Crystal record: Lu2MoN2O2 (P-6m2)

Lu2MoN2O2 was modelled from Y2MoN2O2 (P-6m2; itself a randomly generated crystal) by replacing Y by Lu.

PBEsol: plane-wave DFT (VASP), gave the structure
MACE-MPA-0: machine-learned potential, relaxed for itself
SCAN: meta-GGA DFT (VASP), at the PBEsol geometry

Computing times, on virtual CPUs of a shared Intel Xeon server
Method | k-points | One run
PBEsol (VASP) | 12×12×4 | 4.3 min on 2 CPUs
SCAN (VASP) | 12×12×4 | 7.5 min on 4 CPUs
MACE-MPA-0 | n/a | under 1 s on 1 CPU
One run is the wall time to compute the 7-atom cell from scratch, at fixed geometry with those k-points, plus any analysis of its bands, orbitals and charges, which differs between methods.

A machine-learned potential finds that this structure, once disturbed, distorts and gains at least 171 meV per atom. The density of states is a broadened average over interpolated bands, and can be 20% or more from the value at the Fermi level itself. The spins were started parallel, and another order may lie lower.

data_Lu2MoN2O2
_symmetry_space_group_name_H-M 'P-6m2'
_symmetry_Int_Tables_number 187
_cell_length_a 3.304
_cell_length_b 3.304
_cell_length_c 9.529
_cell_angle_alpha 90
_cell_angle_beta 90
_cell_angle_gamma 120
loop_
_atom_site_label
_atom_site_fract_x
_atom_site_fract_y
_atom_site_fract_z
N1 0.6667 0.3333 0
N2 0.3333 0.6667 0.5
O1 0.6667 0.3333 0.2775
Lu1 0 0 0.1575
Mo1 0.6667 0.3333 0.5

Property | PBEsol | MACE-MPA-0 | SCAN
Formation energy (eV/atom) | −1.882 | n/a | n/a
Spin moment per atom (μB) | 0.09 | n/a | 0.14
Volume per atom (Å³) | 12.87 | 14.16 | n/a
Density of states at E_F (states/eV per atom) | 0.30 | n/a | 0.18

It has no band gap in PBEsol, and the states at the Fermi level are mainly Mo d.

At 0 K, MACE-MPA-0 finds it unstable, with imaginary vibration at the zone centre (down to 107i cm⁻¹).